Relaxed structures: RbCuFCl2

Films of RbCuFCl2 with (100) faces were cut to different thicknesses. Each has the bulk's composition, and bare surfaces. Indices refer to the conventional cell of the ordered crystal (I4/mcm). The in-plane lattice was held at the bulk's, and all atoms relaxed.

RbCuFCl2 (I4/mcm), relaxed in PBEsol:
{"group": "I4/mcm", "cell": {"a": 7.287, "c": 7.841}, "sites": [["Cl", "8h", 0.2141, 0.2859, 0], ["Cu", "4d", 0, 0.5, 0], ["F", "4b", 0, 0.5, 0.25], ["Rb", "4a", 0, 0, 0.25]]}

RbCuFCl2 (I4/mcm), relaxed in r2SCAN+D4:
{"group": "I4/mcm", "cell": {"a": 7.366, "c": 7.793}, "sites": [["Cl", "8h", 0.2139, 0.2861, 0], ["Cu", "4d", 0, 0.5, 0], ["F", "4b", 0, 0.5, 0.25], ["Rb", "4a", 0, 0, 0.25]]}

The (100) surface of RbCuFCl2 (I4/mcm), 3.6 Å film, relaxed in r2SCAN:
10
Lattice="7.4351 0 0 0 7.7985 0 0 0 16.1205" pbc="T T F"
Cl 1.668 0 6.636
Cl 5.767 3.899 6.636
Cu 0 0 8.06
F 0 1.95 8.06
Rb 3.718 1.95 8.06
Cu 0 3.899 8.06
F 0 5.849 8.06
Rb 3.718 5.849 8.06
Cl 5.767 0 9.484
Cl 1.668 3.899 9.484

The (100) surface of RbCuFCl2 (I4/mcm), 3.6 Å film, relaxed in PBEsol:
10
Lattice="7.2867 0 0 0 7.8407 0 0 0 16.1205" pbc="T T F"
Cl 1.649 0 6.649
Cl 5.637 3.92 6.649
Cu 0 0 8.06
F 0 1.96 8.06
Rb 3.643 1.96 8.06
Cu 0 3.92 8.06
F 0 5.881 8.06
Rb 3.643 5.881 8.06
Cl 5.637 0 9.472
Cl 1.649 3.92 9.472

The (100) surface of RbCuFCl2 (I4/mcm), 3.6 Å film, relaxed in r2SCAN+D4:
10
Lattice="7.3667 0 0 0 7.7934 0 0 0 16.1205" pbc="T T F"
Cl 1.651 0 6.618
Cl 5.716 3.897 6.618
Cu 0 0 8.06
F 0 1.948 8.06
Rb 3.683 1.948 8.06
Cu 0 3.897 8.06
F 0 5.845 8.06
Rb 3.683 5.845 8.06
Cl 5.716 0 9.502
Cl 1.651 3.897 9.502

The (100) surface of RbCuFCl2 (I4/mcm), 7.3 Å film, relaxed in r2SCAN:
20
Lattice="7.4351 0 0 0 7.7985 0 0 0 19.7639" pbc="T T F"
Cl 1.638 0 6.518
Cl 5.797 3.899 6.518
Cu 0.081 0 8.054
F 0 1.95 8.064
Rb 3.718 1.95 8.058
Cu 7.354 3.899 8.054
F 0 5.849 8.064
Rb 3.718 5.849 8.058
Cl 5.846 0 9.532
Cl 1.589 3.899 9.532
Cl 2.128 0 10.232
Cl 5.307 3.899 10.232
Cu 3.798 0 11.71
Rb 0 1.95 11.706
F 3.718 1.95 11.7
Cu 3.637 3.899 11.71
Rb 0 5.849 11.706
F 3.718 5.849 11.7
Cl 5.355 0 13.245
Cl 2.08 3.899 13.245

The (100) surface of RbCuFCl2 (I4/mcm), 7.3 Å film, relaxed in PBEsol:
20
Lattice="7.2867 0 0 0 7.8407 0 0 0 19.7639" pbc="T T F"
Cl 1.628 0 6.563
Cl 5.658 3.92 6.563
Cu 0.094 0 8.094
F 0 1.96 8.095
Rb 3.643 1.96 8.09
Cu 7.192 3.92 8.094
F 0 5.881 8.095
Rb 3.643 5.881 8.09
Cl 5.723 0 9.547
Cl 1.564 3.92 9.547
Cl 2.08 0 10.217
Cl 5.207 3.92 10.217
Cu 3.738 0 11.67
Rb 0 1.96 11.674
F 3.643 1.96 11.669
Cu 3.549 3.92 11.67
Rb 0 5.881 11.674
F 3.643 5.881 11.669
Cl 5.272 0 13.201
Cl 2.015 3.92 13.201

The (100) surface of RbCuFCl2 (I4/mcm), 7.3 Å film, relaxed in r2SCAN+D4:
20
Lattice="7.3667 0 0 0 7.7934 0 0 0 19.7639" pbc="T T F"
Cl 1.603 0 6.516
Cl 5.763 3.897 6.516
Rb 3.683 1.948 8.04
Rb 3.683 5.845 8.04
Cu 0.079 0 8.085
F 0 1.948 8.097
Cu 7.288 3.897 8.085
F 0 5.845 8.097
Cl 5.771 0 9.558
Cl 1.596 3.897 9.558
Cl 2.088 0 10.205
Cl 5.279 3.897 10.205
Cu 3.762 0 11.679
Rb 0 1.948 11.723
F 3.683 1.948 11.667
Cu 3.605 3.897 11.679
Rb 0 5.845 11.723
F 3.683 5.845 11.667
Cl 5.287 0 13.248
Cl 2.08 3.897 13.248

The (100) surface of RbCuFCl2 (I4/mcm), 10.9 Å film, relaxed in r2SCAN:
30
Lattice="7.4351 0 0 0 7.7985 0 0 0 23.4072" pbc="T T F"
Cl 1.593 0 6.491
Cl 5.842 3.899 6.491
Rb 3.718 1.95 7.996
Rb 3.718 5.849 7.996
Cu 0.076 0 8.068
F 0 1.95 8.075
Cu 7.359 3.899 8.068
F 0 5.849 8.075
Cl 5.825 0 9.527
Cl 1.61 3.899 9.527
Cl 2.135 0 10.131
Cl 5.3 3.899 10.131
Cu 3.718 0 11.704
Rb 0 1.95 11.704
F 3.718 1.95 11.704
Cu 3.718 3.899 11.704
Rb 0 5.849 11.704
F 3.718 5.849 11.704
Cl 5.3 0 13.276
Cl 2.135 3.899 13.276
Cl 1.61 0 13.88
Cl 5.825 3.899 13.88
Cu 7.359 0 15.339
F 0 1.95 15.332
Cu 0.076 3.899 15.339
F 0 5.849 15.332
Rb 3.718 1.95 15.411
Rb 3.718 5.849 15.411
Cl 5.842 0 16.916
Cl 1.593 3.899 16.916

The (100) surface of RbCuFCl2 (I4/mcm), 10.9 Å film, relaxed in PBEsol:
30
Lattice="7.2867 0 0 0 7.8407 0 0 0 23.4072" pbc="T T F"
Cl 1.585 0 6.568
Cl 5.702 3.92 6.568
Cu 0.091 0 8.141
F 0 1.96 8.136
Rb 3.643 1.96 8.061
Cu 7.196 3.92 8.141
F 0 5.881 8.136
Rb 3.643 5.881 8.061
Cl 5.7 0 9.576
Cl 1.586 3.92 9.576
Cl 2.079 0 10.144
Cl 5.207 3.92 10.144
Cu 3.643 0 11.704
Rb 0 1.96 11.704
F 3.643 1.96 11.704
Cu 3.643 3.92 11.704
Rb 0 5.881 11.704
F 3.643 5.881 11.704
Cl 5.207 0 13.263
Cl 2.079 3.92 13.263
Cl 1.586 0 13.831
Cl 5.7 3.92 13.831
Cu 7.196 0 15.266
F 0 1.96 15.271
Rb 3.643 1.96 15.347
Cu 0.091 3.92 15.266
F 0 5.881 15.271
Rb 3.643 5.881 15.347
Cl 5.702 0 16.839
Cl 1.585 3.92 16.839

The (100) surface of RbCuFCl2 (I4/mcm), 10.9 Å film, relaxed in r2SCAN+D4:
30
Lattice="7.3667 0 0 0 7.7934 0 0 0 23.4072" pbc="T T F"
Cl 1.557 0 6.506
Cl 5.809 3.897 6.506
Rb 3.683 1.948 7.991
Rb 3.683 5.845 7.991
Cu 0.073 0 8.116
F 0 1.948 8.128
Cu 7.293 3.897 8.116
F 0 5.845 8.128
Cl 5.745 0 9.566
Cl 1.622 3.897 9.566
Cl 2.105 0 10.124
Cl 5.261 3.897 10.124
Cu 3.683 0 11.704
Rb 0 1.948 11.704
F 3.683 1.948 11.704
Cu 3.683 3.897 11.704
Rb 0 5.845 11.704
F 3.683 5.845 11.704
Cl 5.261 0 13.284
Cl 2.105 3.897 13.284
Cl 1.622 0 13.841
Cl 5.745 3.897 13.841
Cu 7.293 0 15.292
F 0 1.948 15.279
Cu 0.073 3.897 15.292
F 0 5.845 15.279
Rb 3.683 1.948 15.416
Rb 3.683 5.845 15.416
Cl 5.809 0 16.901
Cl 1.557 3.897 16.901

The (100) surface of RbCuFCl2 (I4/mcm), 14.6 Å film, relaxed in r2SCAN:
40
Lattice="7.4351 0 0 0 7.7985 0 0 0 27.0506" pbc="T T F"
Cl 1.596 0 6.458
Cl 5.839 3.899 6.458
Cu 0.076 0 8.03
F 0 1.95 8.037
Rb 3.718 1.95 7.966
Cu 7.359 3.899 8.03
F 0 5.849 8.037
Rb 3.718 5.849 7.966
Cl 5.828 0 9.487
Cl 1.607 3.899 9.487
Cl 2.158 0 10.108
Cl 5.278 3.899 10.108
Cu 3.712 0 11.711
Rb 0 1.95 11.656
F 3.718 1.95 11.703
Cu 3.723 3.899 11.711
Rb 0 5.849 11.656
F 3.718 5.849 11.703
Cl 5.317 0 13.26
Cl 2.118 3.899 13.26
Cl 1.599 0 13.79
Cl 5.836 3.899 13.79
Cu 7.429 0 15.34
F 0 1.95 15.348
Cu 0.006 3.899 15.34
F 0 5.849 15.348
Rb 3.718 1.95 15.394
Rb 3.718 5.849 15.394
Cl 5.875 0 16.943
Cl 1.56 3.899 16.943
Cl 2.111 0 17.564
Cl 5.324 3.899 17.564
Cu 3.794 0 19.021
F 3.718 1.95 19.014
Cu 3.641 3.899 19.021
F 3.718 5.849 19.014
Rb 0 1.95 19.085
Rb 0 5.849 19.085
Cl 5.314 0 20.592
Cl 2.121 3.899 20.592

The (100) surface of RbCuFCl2 (I4/mcm), 14.6 Å film, relaxed in PBEsol:
40
Lattice="7.2867 0 0 0 7.8407 0 0 0 27.0506" pbc="T T F"
Cl 1.585 0 6.576
Cl 5.702 3.92 6.576
Cu 0.09 0 8.146
F 0 1.96 8.143
Rb 3.643 1.96 8.068
Cu 7.197 3.92 8.146
F 0 5.881 8.143
Rb 3.643 5.881 8.068
Cl 5.7 0 9.576
Cl 1.587 3.92 9.576
Cl 2.104 0 10.157
Cl 5.183 3.92 10.157
Rb 0 1.96 11.689
F 3.643 1.96 11.744
Rb 0 5.881 11.689
F 3.643 5.881 11.744
Cu 3.635 0 11.755
Cu 3.652 3.92 11.755
Cl 5.229 0 13.287
Cl 2.057 3.92 13.287
Cl 1.586 0 13.763
Cl 5.701 3.92 13.763
Cu 7.278 0 15.296
F 0 1.96 15.307
Cu 0.009 3.92 15.296
F 0 5.881 15.307
Rb 3.643 1.96 15.361
Rb 3.643 5.881 15.361
Cl 5.747 0 16.893
Cl 1.539 3.92 16.893
Cl 2.057 0 17.475
Cl 5.23 3.92 17.475
Cu 3.733 0 18.904
F 3.643 1.96 18.908
Cu 3.553 3.92 18.904
F 3.643 5.881 18.908
Rb 0 1.96 18.983
Rb 0 5.881 18.983
Cl 5.228 0 20.474
Cl 2.058 3.92 20.474

The (100) surface of RbCuFCl2 (I4/mcm), 14.6 Å film, relaxed in r2SCAN+D4:
40
Lattice="7.3667 0 0 0 7.7934 0 0 0 27.0506" pbc="T T F"
Cl 1.559 0 6.485
Cl 5.807 3.897 6.485
Rb 3.683 1.948 7.971
Rb 3.683 5.845 7.971
Cu 0.072 0 8.09
F 0 1.948 8.103
Cu 7.294 3.897 8.09
F 0 5.845 8.103
Cl 5.748 0 9.538
Cl 1.619 3.897 9.538
Cl 2.131 0 10.113
Cl 5.236 3.897 10.113
Cu 3.678 0 11.727
Rb 0 1.948 11.667
F 3.683 1.948 11.722
Cu 3.688 3.897 11.727
Rb 0 5.845 11.667
F 3.683 5.845 11.722
Cl 5.283 0 13.28
Cl 2.083 3.897 13.28
Cl 1.6 0 13.77
Cl 5.767 3.897 13.77
Cu 7.362 0 15.323
F 0 1.948 15.328
Cu 0.005 3.897 15.323
F 0 5.845 15.328
Rb 3.683 1.948 15.384
Rb 3.683 5.845 15.384
Cl 5.814 0 16.937
Cl 1.553 3.897 16.937
Cl 2.064 0 17.513
Cl 5.303 3.897 17.513
F 3.683 1.948 18.948
F 3.683 5.845 18.948
Cu 3.756 0 18.96
Cu 3.611 3.897 18.96
Rb 0 1.948 19.08
Rb 0 5.845 19.08
Cl 5.243 0 20.565
Cl 2.124 3.897 20.565
